Relaxed structures from a DFT study of Sn on Rh's site at the 1/2⟨110⟩ edge dislocation in Rh (Fm-3m)

They can include metastable forms and reference structures, such as a clean host or a free molecule. Learned potentials proposed many of the starting structures, and made any amorphous part.

The defect in the dipole's cell (Rh743Sn), relaxed in PBEsol with the first 504 atoms held:
744
Lattice="41.6992 0 0 0.0692 26.1953 2.3156 0 0 9.2623" pbc="T T T"
Rh 36.153 1.019 0.745
Rh 38.925 1.153 0.724
Rh 0.006 1.285 0.7
Rh 11.214 1.309 0.691
Rh 2.791 1.379 0.671
Rh 5.601 1.407 0.656
Rh 8.422 1.389 0.664
Rh 22.491 7.32 0.716
Rh 25.157 7.276 0.715
Rh 27.825 7.275 0.715
Rh 30.493 7.317 0.715
Rh 19.832 7.403 0.717
Rh 33.156 7.396 0.716
Rh 17.188 7.516 0.725
Rh 35.806 7.503 0.72
Rh 38.43 7.634 0.739
Rh 33.389 0.894 0.767
Rh 14.578 7.658 0.751
Rh 12.017 7.824 0.811
Rh 41.007 7.792 0.788
Rh 1.848 7.905 0.868
Rh 4.384 7.889 0.949
Rh 9.481 7.899 0.9
Rh 6.939 7.875 0.963
Rh 7.033 3.547 1.344
Rh 12.718 3.399 1.441
Rh 1.308 3.503 1.411
Rh 9.903 3.521 1.391
Rh 4.162 3.551 1.354
Rh 29.216 2.93 1.529
Rh 31.953 3.004 1.519
Rh 34.696 3.109 1.502
Rh 37.447 3.234 1.481
Rh 15.493 3.253 1.474
Rh 40.213 3.371 1.452
Rh 21.224 9.548 1.485
Rh 23.859 9.484 1.477
Rh 26.498 9.463 1.474
Rh 29.138 9.481 1.477
Rh 31.776 9.541 1.483
Rh 18.597 9.649 1.496
Rh 34.407 9.638 1.492
Rh 15.987 9.783 1.515
Rh 37.022 9.764 1.509
Rh 13.395 9.936 1.548
Rh 39.62 9.91 1.537
Rh 34.248 16.243 1.51
Rh 36.844 16.389 1.54
Rh 0.509 10.043 1.577
Rh 3.093 10.103 1.615
Rh 5.663 10.103 1.632
Rh 8.229 10.099 1.623
Rh 10.809 10.058 1.59
Rh 39.457 16.518 1.558
Rh 0.388 16.619 1.567
Rh 10.941 16.633 1.568
Rh 3.026 16.684 1.574
Rh 5.665 16.708 1.577
Rh 8.304 16.691 1.575
Rh 5.607 5.671 1.94
Rh 2.731 5.662 2.002
Rh 8.459 5.662 1.965
Rh 11.401 5.601 2.108
Rh 16.992 5.339 2.244
Rh 35.967 5.327 2.25
Rh 14.24 5.472 2.208
Rh 38.702 5.452 2.223
Rh 41.498 5.583 2.156
Rh 30.432 11.698 2.241
Rh 7.062 25.436 2.25
Rh 22.426 5.138 2.272
Rh 25.132 5.09 2.277
Rh 27.836 5.09 2.277
Rh 30.541 5.136 2.273
Rh 19.714 5.225 2.262
Rh 33.25 5.219 2.264
Rh 33.052 11.78 2.257
Rh 35.662 11.901 2.276
Rh 38.263 12.043 2.299
Rh 14.754 12.065 2.305
Rh 12.157 12.201 2.336
Rh 40.862 12.181 2.328
Rh 32.866 18.359 2.256
Rh 35.438 18.519 2.309
Rh 38.056 18.652 2.33
Rh 1.667 18.846 2.336
Rh 40.704 18.763 2.335
Rh 4.334 18.893 2.336
Rh 7.002 18.897 2.336
Rh 9.669 18.858 2.336
Rh 34.92 25 2.33
Rh 37.693 25.135 2.309
Rh 12.598 25.284 2.283
Rh 40.458 25.262 2.287
Rh 1.52 25.368 2.266
Rh 4.286 25.429 2.251
Rh 9.834 25.385 2.261
Rh 1.765 12.274 2.36
Rh 4.365 12.309 2.383
Rh 6.959 12.308 2.386
Rh 9.555 12.281 2.368
Rh 32.139 24.871 2.355
Rh 37.538 1.086 3.05
Rh 12.607 1.247 3.021
Rh 40.314 1.221 3.028
Rh 1.398 1.339 3
Rh 4.191 1.401 2.976
Rh 7.014 1.404 2.972
Rh 9.82 1.358 2.991
Rh 23.824 7.293 3.031
Rh 26.491 7.27 3.03
Rh 29.16 7.291 3.031
Rh 21.16 7.357 3.032
Rh 31.826 7.352 3.031
Rh 34.484 7.447 3.033
Rh 18.507 7.456 3.035
Rh 15.878 7.583 3.05
Rh 37.122 7.566 3.042
Rh 31.704 13.924 3.019
Rh 34.305 14.039 3.05
Rh 32.009 0.839 3.093
Rh 34.77 0.955 3.071
Rh 13.291 7.742 3.093
Rh 39.725 7.71 3.074
Rh 0.58 7.864 3.14
Rh 36.904 14.182 3.078
Rh 39.507 14.319 3.099
Rh 0.423 14.427 3.116
Rh 10.9 14.44 3.12
Rh 3.044 14.491 3.131
Rh 5.663 14.512 3.139
Rh 8.281 14.496 3.134
Rh 36.52 20.767 3.131
Rh 39.245 20.887 3.111
Rh 0.26 20.987 3.099
Rh 11.084 21.003 3.098
Rh 2.967 21.057 3.092
Rh 5.671 21.086 3.089
Rh 8.376 21.067 3.091
Rh 3.115 7.908 3.229
Rh 10.748 7.88 3.169
Rh 33.753 20.635 3.176
Rh 5.66 7.875 3.282
Rh 8.213 7.888 3.255
Rh 2.727 3.541 3.696
Rh 5.598 3.55 3.658
Rh 8.47 3.543 3.677
Rh 11.318 3.47 3.736
Rh 30.584 2.962 3.841
Rh 33.324 3.054 3.827
Rh 36.07 3.17 3.808
Rh 14.108 3.325 3.774
Rh 38.828 3.302 3.783
Rh 41.604 3.441 3.75
Rh 22.541 9.511 3.796
Rh 25.179 9.468 3.791
Rh 27.818 9.467 3.79
Rh 30.457 9.506 3.795
Rh 19.909 9.594 3.805
Rh 33.093 9.586 3.803
Rh 17.29 9.713 3.82
Rh 35.717 9.698 3.815
Rh 38.323 9.835 3.837
Rh 14.689 9.859 3.846
Rh 32.954 16.171 3.806
Rh 35.545 16.317 3.842
Rh 1.567 23.199 3.843
Rh 9.782 23.215 3.841
Rh 4.304 23.256 3.836
Rh 7.043 23.263 3.835
Rh 12.102 10.006 3.884
Rh 40.914 9.983 3.872
Rh 1.802 10.084 3.913
Rh 4.38 10.106 3.942
Rh 6.945 10.101 3.946
Rh 9.517 10.087 3.924
Rh 38.149 16.457 3.866
Rh 12.256 16.589 3.879
Rh 40.77 16.573 3.879
Rh 1.706 16.656 3.886
Rh 4.346 16.701 3.892
Rh 6.985 16.704 3.892
Rh 9.623 16.667 3.887
Rh 35.018 22.852 3.903
Rh 37.778 22.985 3.877
Rh 40.526 23.104 3.858
Rh 9.921 5.642 4.338
Rh 4.181 5.672 4.271
Rh 7.027 5.668 4.258
Rh 1.252 5.631 4.398
Rh 15.623 5.404 4.545
Rh 12.839 5.542 4.488
Rh 40.089 5.519 4.515
Rh 23.779 5.109 4.591
Rh 26.484 5.084 4.593
Rh 29.188 5.107 4.591
Rh 21.071 5.178 4.583
Rh 31.895 5.173 4.585
Rh 18.355 5.279 4.57
Rh 34.607 5.27 4.573
Rh 37.33 5.388 4.554
Rh 29.122 11.675 4.55
Rh 31.743 11.733 4.564
Rh 34.359 11.836 4.581
Rh 36.964 11.971 4.602
Rh 13.456 12.138 4.636
Rh 39.562 12.115 4.629
Rh 34.145 18.441 4.602
Rh 36.742 18.589 4.638
Rh 39.378 18.711 4.65
Rh 36.308 25.068 4.635
Rh 39.076 25.2 4.614
Rh 0.14 25.319 4.592
Rh 11.216 25.34 4.587
Rh 2.901 25.405 4.573
Rh 5.673 25.44 4.565
Rh 8.449 25.417 4.569
Rh 0.464 12.235 4.659
Rh 10.856 12.248 4.668
Rh 3.066 12.298 4.689
Rh 5.662 12.311 4.703
Rh 8.256 12.3 4.695
Rh 0.334 18.808 4.651
Rh 11.001 18.823 4.651
Rh 3 18.874 4.652
Rh 5.669 18.9 4.652
Rh 8.336 18.883 4.652
Rh 33.53 24.933 4.658
Rh 0.006 1.285 5.331
Rh 11.214 1.309 5.322
Rh 2.791 1.379 5.302
Rh 5.601 1.407 5.287
Rh 8.422 1.389 5.295
Rh 22.491 7.32 5.347
Rh 25.157 7.276 5.346
Rh 27.825 7.275 5.346
Rh 30.493 7.317 5.347
Rh 19.832 7.403 5.348
Rh 33.156 7.396 5.347
Rh 33.389 0.894 5.398
Rh 36.153 1.019 5.376
Rh 38.925 1.153 5.355
Rh 17.188 7.516 5.356
Rh 35.806 7.503 5.351
Rh 38.43 7.634 5.37
Rh 14.578 7.658 5.382
Rh 12.017 7.824 5.443
Rh 41.007 7.792 5.419
Rh 33.005 13.975 5.351
Rh 35.604 14.11 5.38
Rh 38.204 14.253 5.405
Rh 12.208 14.394 5.427
Rh 40.813 14.378 5.423
Rh 1.733 14.465 5.44
Rh 9.59 14.474 5.443
Rh 37.885 20.829 5.435
Rh 40.603 20.94 5.42
Rh 1.614 21.026 5.41
Rh 9.729 21.04 5.409
Rh 4.32 21.077 5.406
Rh 7.023 21.083 5.405
Rh 1.848 7.905 5.5
Rh 9.481 7.899 5.531
Rh 4.354 14.506 5.452
Rh 6.972 14.509 5.454
Rh 35.145 20.702 5.464
Rh 4.384 7.889 5.58
Rh 6.939 7.875 5.594
Rh 1.308 3.503 6.042
Rh 7.033 3.547 5.975
Rh 9.903 3.521 6.022
Rh 4.162 3.551 5.985
Rh 34.696 3.109 6.133
Rh 37.447 3.234 6.112
Rh 15.493 3.252 6.105
Rh 12.718 3.399 6.072
Rh 40.213 3.371 6.083
Rh 21.224 9.548 6.116
Rh 23.859 9.484 6.108
Rh 26.498 9.463 6.105
Rh 29.138 9.481 6.108
Rh 31.776 9.541 6.114
Rh 18.597 9.649 6.127
Rh 34.407 9.638 6.123
Rh 15.987 9.783 6.147
Rh 37.022 9.764 6.14
Rh 34.248 16.243 6.141
Rh 5.673 23.266 6.15
Rh 29.216 2.93 6.161
Rh 31.953 3.004 6.15
Rh 13.395 9.936 6.179
Rh 39.62 9.91 6.169
Rh 0.509 10.043 6.208
Rh 3.093 10.103 6.246
Rh 10.809 10.058 6.221
Rh 36.844 16.389 6.171
Rh 39.457 16.518 6.189
Rh 0.388 16.619 6.198
Rh 10.941 16.633 6.199
Rh 3.026 16.684 6.205
Rh 5.665 16.708 6.208
Rh 8.304 16.691 6.206
Rh 33.633 22.782 6.235
Rh 36.4 22.92 6.205
Rh 39.153 23.047 6.183
Rh 0.198 23.155 6.166
Rh 2.935 23.233 6.154
Rh 8.413 23.245 6.153
Rh 11.152 23.174 6.163
Rh 5.663 10.103 6.263
Rh 8.229 10.099 6.254
Rh 2.731 5.662 6.633
Rh 5.607 5.671 6.571
Rh 8.459 5.662 6.597
Rh 11.401 5.601 6.739
Rh 14.24 5.472 6.839
Rh 41.498 5.583 6.787
Rh 22.426 5.138 6.903
Rh 25.132 5.09 6.908
Rh 27.836 5.09 6.908
Rh 30.541 5.136 6.904
Rh 19.714 5.225 6.893
Rh 33.25 5.219 6.895
Rh 16.992 5.339 6.875
Rh 35.967 5.327 6.881
Rh 38.702 5.452 6.854
Rh 30.432 11.698 6.872
Rh 33.052 11.78 6.888
Rh 35.662 11.901 6.907
Rh 38.263 12.043 6.93
Rh 14.754 12.065 6.936
Rh 32.866 18.359 6.887
Rh 35.438 18.519 6.94
Rh 37.693 25.135 6.94
Rh 12.598 25.284 6.914
Rh 40.458 25.262 6.919
Rh 1.52 25.368 6.897
Rh 4.286 25.429 6.883
Rh 7.062 25.436 6.881
Rh 9.834 25.385 6.892
Rh 12.157 12.201 6.967
Rh 40.862 12.181 6.959
Rh 1.765 12.274 6.991
Rh 4.365 12.309 7.014
Rh 6.959 12.308 7.017
Rh 9.555 12.281 6.999
Rh 38.056 18.652 6.961
Rh 1.667 18.846 6.967
Rh 40.704 18.763 6.967
Rh 4.334 18.893 6.967
Rh 7.002 18.897 6.967
Rh 9.669 18.858 6.967
Rh 32.139 24.871 6.986
Rh 34.92 25 6.961
Rh 1.398 1.339 7.631
Rh 4.191 1.401 7.607
Rh 7.014 1.404 7.603
Rh 9.82 1.358 7.622
Rh 31.704 13.924 7.65
Rh 32.009 0.839 7.724
Rh 34.77 0.955 7.702
Rh 37.538 1.086 7.681
Rh 12.607 1.247 7.652
Rh 40.314 1.221 7.659
Rh 23.824 7.293 7.662
Rh 26.491 7.27 7.661
Rh 29.16 7.291 7.662
Rh 21.16 7.357 7.663
Rh 31.826 7.352 7.662
Rh 34.484 7.447 7.663
Rh 18.507 7.456 7.666
Rh 15.878 7.583 7.681
Rh 37.122 7.566 7.673
Rh 13.291 7.742 7.723
Rh 39.725 7.71 7.705
Rh 34.305 14.039 7.682
Rh 36.904 14.182 7.709
Rh 39.507 14.319 7.73
Rh 0.423 14.427 7.747
Rh 39.245 20.887 7.742
Rh 0.26 20.987 7.73
Rh 11.084 21.003 7.729
Rh 2.967 21.057 7.723
Rh 5.671 21.086 7.721
Rh 8.376 21.067 7.722
Rh 0.58 7.864 7.771
Rh 10.748 7.88 7.8
Rh 10.9 14.44 7.751
Rh 3.044 14.491 7.762
Rh 5.663 14.512 7.77
Rh 8.281 14.496 7.765
Rh 33.753 20.635 7.808
Rh 36.52 20.767 7.763
Rh 3.115 7.909 7.86
Rh 5.66 7.875 7.913
Rh 8.213 7.888 7.885
Rh 2.727 3.541 8.327
Rh 5.598 3.55 8.288
Rh 8.47 3.543 8.308
Rh 36.07 3.17 8.439
Rh 14.108 3.325 8.405
Rh 38.828 3.302 8.414
Rh 41.604 3.441 8.381
Rh 11.318 3.469 8.366
Rh 22.541 9.511 8.427
Rh 25.179 9.468 8.421
Rh 27.818 9.467 8.421
Rh 30.457 9.506 8.426
Rh 19.909 9.594 8.436
Rh 33.093 9.586 8.434
Rh 35.717 9.698 8.446
Rh 32.954 16.171 8.437
Rh 30.584 2.962 8.472
Rh 33.324 3.054 8.457
Rh 17.29 9.713 8.451
Rh 38.323 9.835 8.468
Rh 14.689 9.859 8.477
Rh 12.102 10.006 8.515
Rh 40.914 9.983 8.503
Rh 1.802 10.084 8.544
Rh 35.545 16.317 8.473
Rh 38.149 16.457 8.497
Rh 12.256 16.589 8.51
Rh 40.77 16.573 8.51
Rh 1.706 16.656 8.517
Rh 4.346 16.701 8.523
Rh 6.985 16.704 8.523
Rh 9.623 16.667 8.518
Rh 35.018 22.852 8.534
Rh 37.778 22.985 8.508
Rh 40.526 23.104 8.489
Rh 1.567 23.199 8.474
Rh 9.782 23.215 8.472
Rh 4.304 23.256 8.467
Rh 7.043 23.263 8.466
Rh 4.38 10.106 8.573
Rh 6.945 10.101 8.577
Rh 9.517 10.087 8.555
Rh 4.181 5.672 8.902
Rh 7.027 5.668 8.889
Rh 1.251 5.631 9.029
Rh 9.921 5.642 8.969
Rh 12.839 5.542 9.119
Rh 40.089 5.519 9.145
Rh 23.779 5.109 9.221
Rh 26.484 5.084 9.224
Rh 29.188 5.107 9.222
Rh 21.071 5.178 9.214
Rh 31.895 5.173 9.216
Rh 18.355 5.279 9.201
Rh 34.607 5.27 9.204
Rh 15.623 5.404 9.176
Rh 37.33 5.388 9.185
Rh 29.122 11.675 9.181
Rh 31.743 11.733 9.195
Rh 34.359 11.836 9.212
Rh 36.964 11.971 9.233
Rh 34.145 18.441 9.233
Rh 39.076 25.2 9.245
Rh 0.14 25.319 9.223
Rh 11.216 25.34 9.218
Rh 2.901 25.405 9.204
Rh 5.673 25.44 9.196
Rh 8.449 25.417 9.2
Rh 13.456 12.138 9.266
Rh 39.562 12.115 9.259
Rh 0.464 12.235 9.29
Rh 10.856 12.248 9.299
Rh 3.066 12.298 9.32
Rh 5.662 12.311 9.334
Rh 8.256 12.3 9.326
Rh 36.742 18.589 9.269
Rh 39.378 18.711 9.28
Rh 0.334 18.808 9.282
Rh 11.001 18.823 9.282
Rh 3 18.874 9.282
Rh 5.669 18.9 9.283
Rh 8.336 18.883 9.282
Rh 33.53 24.933 9.288
Rh 36.308 25.068 9.266
Rh 33.005 13.975 9.982
Rh 35.604 14.11 10.011
Rh 38.204 14.253 10.035
Rh 1.614 21.026 10.041
Rh 9.729 21.04 10.04
Rh 4.32 21.078 10.036
Rh 7.023 21.083 10.036
Rh 12.208 14.394 10.057
Rh 40.813 14.378 10.054
Rh 1.733 14.465 10.071
Rh 4.354 14.506 10.083
Rh 6.972 14.509 10.085
Rh 9.59 14.474 10.074
Rh 35.145 20.702 10.095
Rh 37.885 20.829 10.066
Rh 40.603 20.94 10.051
Rh 36.4 22.92 10.836
Rh 39.153 23.047 10.813
Rh 0.198 23.155 10.796
Rh 2.935 23.233 10.785
Rh 8.413 23.245 10.784
Rh 11.152 23.174 10.794
Rh 5.673 23.266 10.781
Rh 33.633 22.782 10.866
Rh 16.778 1.037 0.739
Rh 13.998 1.178 0.718
Rh 25.086 0.74 0.797
Rh 27.866 0.742 0.799
Rh 22.316 0.791 0.782
Rh 30.632 0.795 0.788
Rh 19.549 0.904 0.76
Rh 23.946 16.052 1.434
Rh 26.512 16.065 1.421
Rh 29.08 16.063 1.434
Rh 23.739 2.931 1.528
Rh 26.479 2.906 1.531
Rh 21 3.007 1.516
Rh 18.252 3.121 1.498
Rh 21.358 16.111 1.471
Rh 31.662 16.115 1.47
Rh 18.772 16.249 1.509
Rh 16.178 16.405 1.54
Rh 13.568 16.535 1.557
Rh 22.702 18.255 2.15
Rh 25.242 18.286 2.093
Rh 27.796 18.28 2.103
Rh 22.576 11.701 2.242
Rh 25.195 11.661 2.23
Rh 27.813 11.66 2.23
Rh 30.331 18.259 2.175
Rh 19.958 11.787 2.259
Rh 17.35 11.914 2.279
Rh 20.156 18.356 2.258
Rh 17.587 18.535 2.309
Rh 14.971 18.668 2.328
Rh 12.328 18.779 2.334
Rh 20.932 24.876 2.349
Rh 18.141 25.016 2.325
Rh 15.363 25.157 2.304
Rh 23.727 24.783 2.381
Rh 26.554 24.771 2.394
Rh 29.362 24.791 2.384
Rh 15.389 1.108 3.046
Rh 21.311 13.929 3.02
Rh 23.913 13.867 2.992
Rh 26.508 13.856 2.98
Rh 29.103 13.867 2.991
Rh 26.477 0.735 3.117
Rh 20.935 0.843 3.088
Rh 23.698 0.759 3.108
Rh 29.252 0.764 3.113
Rh 18.166 0.966 3.065
Rh 18.71 14.044 3.052
Rh 16.115 14.2 3.08
Rh 13.513 14.338 3.101
Rh 16.491 20.785 3.127
Rh 13.791 20.906 3.108
Rh 19.21 20.635 3.152
Rh 30.875 20.531 3.304
Sn 22.201 20.554 3.331
Rh 25.202 20.498 3.425
Rh 27.993 20.5 3.416
Rh 25.226 16.065 3.737
Rh 27.793 16.061 3.739
Rh 25.109 2.912 3.846
Rh 27.847 2.911 3.846
Rh 22.37 2.963 3.839
Rh 19.627 3.06 3.823
Rh 16.875 3.184 3.802
Rh 22.653 16.087 3.764
Rh 30.369 16.078 3.766
Rh 20.064 16.164 3.806
Rh 17.478 16.331 3.842
Rh 14.876 16.473 3.866
Rh 20.785 22.745 3.941
Rh 32.243 22.715 3.937
Rh 18.022 22.868 3.898
Rh 15.265 23.008 3.874
Rh 12.52 23.125 3.855
Rh 26.571 22.632 4.024
Rh 29.422 22.634 3.996
Rh 23.741 22.663 4.015
Rh 23.975 18.278 4.442
Rh 26.52 18.288 4.405
Rh 29.064 18.26 4.449
Rh 26.504 11.657 4.544
Rh 31.597 18.293 4.534
Rh 21.266 11.738 4.566
Rh 23.886 11.676 4.551
Rh 18.652 11.845 4.584
Rh 16.051 11.988 4.607
Rh 21.417 18.26 4.553
Rh 18.88 18.451 4.602
Rh 16.284 18.604 4.637
Rh 13.652 18.727 4.648
Rh 16.746 25.089 4.631
Rh 13.979 25.224 4.609
Rh 22.33 24.817 4.679
Rh 25.165 24.791 4.717
Rh 27.967 24.777 4.71
Rh 30.754 24.825 4.687
Rh 19.521 24.956 4.657
Rh 13.998 1.178 5.35
Rh 22.613 13.891 5.319
Rh 25.211 13.86 5.299
Rh 27.804 13.858 5.299
Rh 30.403 13.888 5.32
Rh 25.087 0.739 5.43
Rh 27.867 0.742 5.433
Rh 22.316 0.789 5.417
Rh 30.632 0.795 5.42
Rh 19.551 0.9 5.393
Rh 16.778 1.036 5.372
Rh 20.01 13.976 5.352
Rh 17.414 14.124 5.382
Rh 14.816 14.271 5.407
Rh 15.145 20.848 5.433
Rh 12.435 20.958 5.418
Rh 32.343 20.574 5.539
Rh 17.882 20.718 5.459
Rh 20.685 20.57 5.575
Rh 26.557 20.497 5.748
Rh 29.418 20.505 5.692
Rh 23.731 20.499 5.753
Rh 21 3.008 6.146
Rh 18.253 3.119 6.128
Rh 21.36 16.102 6.11
Rh 23.941 16.071 6.064
Rh 26.509 16.062 6.052
Rh 29.079 16.063 6.065
Rh 31.661 16.115 6.101
Rh 18.774 16.25 6.142
Rh 23.739 2.931 6.158
Rh 26.478 2.905 6.162
Rh 16.179 16.405 6.171
Rh 13.568 16.535 6.189
Rh 19.414 22.793 6.227
Rh 16.646 22.939 6.2
Rh 13.892 23.069 6.18
Rh 22.241 22.643 6.273
Rh 25.137 22.631 6.337
Rh 27.991 22.623 6.331
Rh 30.841 22.658 6.278
Rh 25.239 18.29 6.728
Rh 27.792 18.279 6.733
Rh 22.696 18.265 6.806
Rh 30.329 18.26 6.806
Rh 22.576 11.702 6.873
Rh 25.194 11.662 6.861
Rh 27.812 11.661 6.861
Rh 19.958 11.786 6.891
Rh 17.35 11.915 6.91
Rh 20.158 18.36 6.886
Rh 17.589 18.532 6.939
Rh 15.363 25.157 6.936
Rh 14.972 18.669 6.959
Rh 12.328 18.779 6.965
Rh 23.73 24.781 7.006
Rh 26.558 24.771 7.032
Rh 29.362 24.79 7.016
Rh 20.933 24.871 6.974
Rh 18.139 25.016 6.96
Rh 23.913 13.871 7.621
Rh 26.507 13.857 7.611
Rh 29.103 13.867 7.623
Rh 26.477 0.733 7.747
Rh 20.932 0.844 7.719
Rh 23.7 0.759 7.739
Rh 29.251 0.762 7.743
Rh 18.166 0.966 7.697
Rh 15.39 1.107 7.676
Rh 21.311 13.929 7.651
Rh 18.711 14.049 7.683
Rh 16.116 14.199 7.711
Rh 13.514 14.338 7.732
Rh 13.792 20.906 7.739
Rh 19.238 20.643 7.79
Rh 16.503 20.785 7.757
Rh 30.883 20.531 7.933
Rh 22.219 20.531 7.974
Rh 27.982 20.497 8.047
Rh 25.171 20.503 8.058
Rh 16.875 3.184 8.433
Rh 22.655 16.081 8.401
Rh 25.229 16.066 8.37
Rh 27.794 16.061 8.37
Rh 30.369 16.078 8.397
Rh 20.066 16.176 8.441
Rh 25.108 2.911 8.477
Rh 27.848 2.912 8.477
Rh 22.37 2.964 8.47
Rh 19.628 3.06 8.454
Rh 17.478 16.331 8.473
Rh 14.876 16.474 8.497
Rh 18.026 22.872 8.533
Rh 15.267 23.007 8.505
Rh 12.521 23.125 8.486
Rh 23.687 22.621 8.625
Rh 29.42 22.63 8.624
Rh 20.811 22.705 8.551
Rh 32.243 22.715 8.569
Rh 26.568 22.631 8.657
Rh 26.518 18.289 9.035
Rh 23.965 18.275 9.072
Rh 29.063 18.259 9.08
Rh 21.266 11.738 9.197
Rh 23.886 11.676 9.182
Rh 26.503 11.658 9.175
Rh 18.652 11.847 9.215
Rh 16.051 11.989 9.238
Rh 21.427 18.291 9.156
Rh 31.596 18.294 9.165
Rh 18.882 18.453 9.236
Rh 13.979 25.224 9.24
Rh 16.286 18.604 9.268
Rh 13.653 18.727 9.279
Rh 22.328 24.826 9.298
Rh 25.135 24.77 9.337
Rh 27.964 24.774 9.341
Rh 30.753 24.823 9.317
Rh 19.54 24.94 9.281
Rh 16.75 25.088 9.262
Rh 25.21 13.862 9.93
Rh 27.804 13.859 9.93
Rh 22.612 13.889 9.95
Rh 30.403 13.888 9.951
Rh 20.01 13.977 9.983
Rh 17.414 14.126 10.014
Rh 14.816 14.271 10.038
Rh 12.434 20.958 10.049
Rh 20.631 20.56 10.126
Rh 17.876 20.719 10.083
Rh 15.145 20.848 10.06
Rh 32.341 20.574 10.171
Rh 23.742 20.51 10.33
Rh 29.419 20.504 10.318
Rh 26.565 20.499 10.37
Rh 16.644 22.939 10.833
Rh 13.892 23.069 10.81
Rh 22.228 22.675 10.868
Rh 30.84 22.659 10.909
Rh 19.424 22.792 10.863
Rh 25.133 22.63 10.967
Rh 27.995 22.624 10.965
